Relaxed crystal structures

InAl7N8 (Cm), relaxed in HSE06:
{"group": "Cm", "cell": {"a": 10.146, "b": 6.309, "c": 7.452, "beta": 132.73}, "sites": [["In", "2a", 0, 0, 0], ["Al", "2a", 0.0872, 0, 0.6677], ["Al", "2a", 0.5006, 0, 0.0077], ["Al", "2a", 0.5765, 0, 0.6676], ["Al", "4b", 0.2495, 0.253, 0.5037], ["Al", "4b", 0.3371, 0.2498, 0.1752], ["N", "2a", 0.2083, 0, 0.0021], ["N", "2a", 0.2772, 0, 0.6695], ["N", "2a", 0.6919, 0, 0.0059], ["N", "2a", 0.7511, 0, 0.6444], ["N", "4b", 0.0273, 0.2669, 0.1853], ["N", "4b", 0.439, 0.2529, 0.5054]]}

GaAl3N4 (Pmn21), relaxed in HSE06:
{"group": "Pmn2_1", "cell": {"a": 6.247, "b": 5.409, "c": 5.031}, "sites": [["Ga", "2a", 0, 0.166, 0.5], ["Al", "2a", 0, 0.8312, -0.0003], ["Al", "4b", 0.2498, 0.334, -0.0005], ["N", "2a", 0, 0.165, 0.8901], ["N", "2a", 0, 0.8248, 0.3765], ["N", "4b", 0.2555, 0.3368, 0.3763]]}
